Relaxed structures from a DFT study of AlF2 adsorbed on Al-terminated Al3Ta(110)

They can include metastable forms and reference structures, such as a clean host or a free molecule. Learned potentials proposed many of the starting structures, and made any amorphous part.

A slab (Al67F2Ta18), relaxed in rev-vdW-DF2 with the first 48 atoms held:
87
Lattice="10.8783 0 0 -2.7196 12.8247 0 0 0 25" pbc="T T F"
Al 1.36 2.138 6
Al 4.079 2.138 6
Al 6.799 2.138 6
Al 9.518 2.138 6
Al -1.36 6.412 6
Al 1.36 6.412 6
Al 4.079 6.412 6
Al 6.799 6.412 6
Al -1.36 10.687 6
Al 1.36 10.687 6
Al 4.079 10.687 6
Al 6.799 10.687 6
Al 0 0 7.36
Ta 2.72 0 7.36
Al 5.439 0 7.36
Ta 8.159 0 7.36
Ta 0 4.275 7.36
Al 2.72 4.275 7.36
Ta 5.439 4.275 7.36
Al 8.159 4.275 7.36
Al 0 8.55 7.36
Ta 2.72 8.55 7.36
Al 5.439 8.55 7.36
Ta 8.159 8.55 7.36
Al 1.36 2.138 8.72
Al 4.079 2.138 8.72
Al 6.799 2.138 8.72
Al 9.518 2.138 8.72
Al -1.36 6.412 8.72
Al 1.36 6.412 8.72
Al 4.079 6.412 8.72
Al 6.799 6.412 8.72
Al -1.36 10.687 8.72
Al 1.36 10.687 8.72
Al 4.079 10.687 8.72
Al 6.799 10.687 8.72
Ta 0 0 10.079
Al 2.72 0 10.079
Ta 5.439 0 10.079
Al 8.159 0 10.079
Al 0 4.275 10.079
Ta 2.72 4.275 10.079
Al 5.439 4.275 10.079
Ta 8.159 4.275 10.079
Ta 0 8.55 10.079
Al 2.72 8.55 10.079
Ta 5.439 8.55 10.079
Al 8.159 8.55 10.079
Al 1.36 2.134 11.412
Al 4.078 2.14 11.416
Al 6.802 2.138 11.413
Al 9.52 2.134 11.41
Al 1.362 6.416 11.392
Al 4.079 6.409 11.427
Al 6.797 6.408 11.401
Al 9.516 6.411 11.41
Al -1.363 10.691 11.414
Al 1.357 10.692 11.398
Al 4.079 10.684 11.413
Al 6.799 10.688 11.416
Ta 2.715 0.004 12.785
Ta 8.16 0.005 12.785
Ta 0.002 4.266 12.782
Ta 5.449 4.283 12.79
Ta 2.709 8.546 12.836
Ta 8.154 8.55 12.782
Al 5.437 0.019 13.017
Al 10.876 0.001 13.01
Al 2.728 4.278 13.024
Al 8.168 4.264 12.997
Al 5.446 8.52 12.979
Al -0.026 8.563 12.975
Al 1.308 6.374 13.993
Al 6.846 6.393 14.023
Al 1.327 10.73 14.024
Al 4.106 10.737 14.043
Al 1.363 2.138 14.052
Al 4.082 2.145 14.059
Al 6.797 2.145 14.054
Al 9.518 2.135 14.051
Al 4.155 6.34 14.142
Al 9.514 6.41 14.051
Al -1.376 10.692 14.056
Al 6.801 10.683 14.058
Al 2.869 8.405 15.462
F 3.954 7.019 15.936
F 2.292 8.996 16.912

A slab (Al67F2Ta18), relaxed in rev-vdW-DF2 with the first 48 atoms held:
87
Lattice="10.8783 0 0 -2.7196 12.8247 0 0 0 25" pbc="T T F"
Al 1.36 2.138 6
Al 4.079 2.138 6
Al 6.799 2.138 6
Al 9.518 2.138 6
Al -1.36 6.412 6
Al 1.36 6.412 6
Al 4.079 6.412 6
Al 6.799 6.412 6
Al -1.36 10.687 6
Al 1.36 10.687 6
Al 4.079 10.687 6
Al 6.799 10.687 6
Al 0 0 7.36
Ta 2.72 0 7.36
Al 5.439 0 7.36
Ta 8.159 0 7.36
Ta 0 4.275 7.36
Al 2.72 4.275 7.36
Ta 5.439 4.275 7.36
Al 8.159 4.275 7.36
Al 0 8.55 7.36
Ta 2.72 8.55 7.36
Al 5.439 8.55 7.36
Ta 8.159 8.55 7.36
Al 1.36 2.138 8.72
Al 4.079 2.138 8.72
Al 6.799 2.138 8.72
Al 9.518 2.138 8.72
Al -1.36 6.412 8.72
Al 1.36 6.412 8.72
Al 4.079 6.412 8.72
Al 6.799 6.412 8.72
Al -1.36 10.687 8.72
Al 1.36 10.687 8.72
Al 4.079 10.687 8.72
Al 6.799 10.687 8.72
Ta 0 0 10.079
Al 2.72 0 10.079
Ta 5.439 0 10.079
Al 8.159 0 10.079
Al 0 4.275 10.079
Ta 2.72 4.275 10.079
Al 5.439 4.275 10.079
Ta 8.159 4.275 10.079
Ta 0 8.55 10.079
Al 2.72 8.55 10.079
Ta 5.439 8.55 10.079
Al 8.159 8.55 10.079
Al 1.358 2.142 11.392
Al 4.08 2.136 11.411
Al 6.8 2.133 11.4
Al 9.52 2.134 11.427
Al 1.36 6.417 11.398
Al 4.082 6.416 11.413
Al 6.8 6.413 11.416
Al 9.517 6.409 11.413
Al -1.363 10.686 11.416
Al 1.36 10.687 11.411
Al 4.077 10.686 11.412
Al 6.797 10.688 11.414
Ta 8.146 0.003 12.791
Ta 0.008 4.27 12.834
Ta 5.443 4.276 12.782
Ta 2.723 8.558 12.786
Ta 8.156 8.553 12.785
Ta -0.003 12.822 12.779
Al 10.87 0.002 13.023
Al 8.149 4.245 12.976
Al 2.743 4.289 12.975
Al 0 8.568 13.015
Al 5.441 8.553 13.013
Al 2.706 12.814 12.998
Al 1.408 2.103 13.995
Al 6.75 2.117 14.022
Al 1.393 6.458 14.023
Al 9.491 6.462 14.044
Al 4.081 2.137 14.051
Al 9.439 2.062 14.141
Al 4.093 6.419 14.055
Al 6.793 6.407 14.058
Al -1.365 10.69 14.056
Al 1.357 10.687 14.055
Al 4.08 10.694 14.051
Al 6.796 10.693 14.057
Al -0.163 4.134 15.46
F 9.634 2.746 15.936
F 0.408 4.733 16.911

A slab (Al67F2Ta18), relaxed in rev-vdW-DF2 with the first 48 atoms held:
87
Lattice="10.8783 0 0 -2.7196 12.8247 0 0 0 25" pbc="T T F"
Al 1.36 2.138 6
Al 4.079 2.138 6
Al 6.799 2.138 6
Al 9.518 2.138 6
Al -1.36 6.412 6
Al 1.36 6.412 6
Al 4.079 6.412 6
Al 6.799 6.412 6
Al -1.36 10.687 6
Al 1.36 10.687 6
Al 4.079 10.687 6
Al 6.799 10.687 6
Al 0 0 7.36
Ta 2.72 0 7.36
Al 5.439 0 7.36
Ta 8.159 0 7.36
Ta 0 4.275 7.36
Al 2.72 4.275 7.36
Ta 5.439 4.275 7.36
Al 8.159 4.275 7.36
Al 0 8.55 7.36
Ta 2.72 8.55 7.36
Al 5.439 8.55 7.36
Ta 8.159 8.55 7.36
Al 1.36 2.138 8.72
Al 4.079 2.138 8.72
Al 6.799 2.138 8.72
Al 9.518 2.138 8.72
Al -1.36 6.412 8.72
Al 1.36 6.412 8.72
Al 4.079 6.412 8.72
Al 6.799 6.412 8.72
Al -1.36 10.687 8.72
Al 1.36 10.687 8.72
Al 4.079 10.687 8.72
Al 6.799 10.687 8.72
Ta 0 0 10.079
Al 2.72 0 10.079
Ta 5.439 0 10.079
Al 8.159 0 10.079
Al 0 4.275 10.079
Ta 2.72 4.275 10.079
Al 5.439 4.275 10.079
Ta 8.159 4.275 10.079
Ta 0 8.55 10.079
Al 2.72 8.55 10.079
Ta 5.439 8.55 10.079
Al 8.159 8.55 10.079
Al 1.356 2.137 11.413
Al 4.08 2.135 11.416
Al 6.799 2.141 11.412
Al 9.517 2.141 11.41
Al -1.36 6.412 11.416
Al 1.36 6.416 11.412
Al 4.082 6.408 11.398
Al 6.802 6.409 11.414
Al -1.357 10.691 11.401
Al 1.361 10.69 11.427
Al 4.077 10.683 11.392
Al 6.802 10.688 11.41
Ta 8.156 0.008 12.783
Ta -0.001 4.269 12.785
Ta 5.443 4.27 12.785
Ta 8.163 8.549 12.782
Ta 2.73 8.554 12.835
Ta -0.011 12.818 12.789
Al 10.868 0.011 12.997
Al 2.722 4.256 13.016
Al 8.161 4.274 13.01
Al 5.465 8.536 12.975
Al -0.007 8.579 12.98
Al 2.711 12.822 13.023
Al 1.333 6.362 14.042
Al 4.112 6.369 14.023
Al -1.407 10.707 14.023
Al 4.13 10.725 13.993
Al 1.361 2.13 14.054
Al 4.077 2.13 14.059
Al 6.795 2.136 14.052
Al 9.518 2.14 14.051
Al 6.815 6.407 14.056
Al 9.516 6.416 14.059
Al 6.802 10.689 14.05
Al 1.283 10.762 14.143
Al 2.565 8.695 15.459
F 1.486 10.085 15.936
F 3.131 8.094 16.91

A slab (Al67F2Ta18), relaxed in rev-vdW-DF2 with the first 48 atoms held:
87
Lattice="10.8783 0 0 -2.7196 12.8247 0 0 0 25" pbc="T T F"
Al 1.36 2.138 6
Al 4.079 2.138 6
Al 6.799 2.138 6
Al 9.518 2.138 6
Al -1.36 6.412 6
Al 1.36 6.412 6
Al 4.079 6.412 6
Al 6.799 6.412 6
Al -1.36 10.687 6
Al 1.36 10.687 6
Al 4.079 10.687 6
Al 6.799 10.687 6
Al 0 0 7.36
Ta 2.72 0 7.36
Al 5.439 0 7.36
Ta 8.159 0 7.36
Ta 0 4.275 7.36
Al 2.72 4.275 7.36
Ta 5.439 4.275 7.36
Al 8.159 4.275 7.36
Al 0 8.55 7.36
Ta 2.72 8.55 7.36
Al 5.439 8.55 7.36
Ta 8.159 8.55 7.36
Al 1.36 2.138 8.72
Al 4.079 2.138 8.72
Al 6.799 2.138 8.72
Al 9.518 2.138 8.72
Al -1.36 6.412 8.72
Al 1.36 6.412 8.72
Al 4.079 6.412 8.72
Al 6.799 6.412 8.72
Al -1.36 10.687 8.72
Al 1.36 10.687 8.72
Al 4.079 10.687 8.72
Al 6.799 10.687 8.72
Ta 0 0 10.079
Al 2.72 0 10.079
Ta 5.439 0 10.079
Al 8.159 0 10.079
Al 0 4.275 10.079
Ta 2.72 4.275 10.079
Al 5.439 4.275 10.079
Ta 8.159 4.275 10.079
Ta 0 8.55 10.079
Al 2.72 8.55 10.079
Ta 5.439 8.55 10.079
Al 8.159 8.55 10.079
Al 1.36 2.134 11.415
Al 4.078 2.134 11.399
Al 6.798 2.135 11.397
Al 9.518 2.133 11.415
Al 1.361 6.412 11.426
Al 4.08 6.42 11.415
Al 6.798 6.42 11.416
Al 9.515 6.412 11.427
Al -1.364 10.691 11.42
Al 1.361 10.686 11.415
Al 4.079 10.684 11.415
Al 6.801 10.691 11.418
Ta -0.002 4.238 12.723
Ta 2.72 0.015 12.803
Ta 8.152 0.013 12.804
Ta 5.436 4.279 12.774
Ta 2.72 8.557 12.79
Ta 8.154 8.56 12.791
Al 2.72 4.277 12.949
Al 8.153 4.278 12.948
Al -0.003 8.539 13.034
Al 5.437 8.55 13.021
Al 2.716 12.816 12.991
Al -0.003 0.057 13.069
Al 4.105 2.138 14.021
Al 6.762 2.137 14.017
Al 1.432 2.156 14.123
Al 9.433 2.154 14.121
Al 1.367 6.434 14.112
Al 4.077 6.405 14.061
Al 6.793 6.405 14.063
Al 9.504 6.435 14.117
Al -1.364 10.699 14.055
Al 1.351 10.694 14.053
Al 4.077 10.697 14.052
Al 6.798 10.7 14.055
Al -0.013 4.159 15.351
F 1.27 2.987 15.915
F 9.576 2.992 15.912
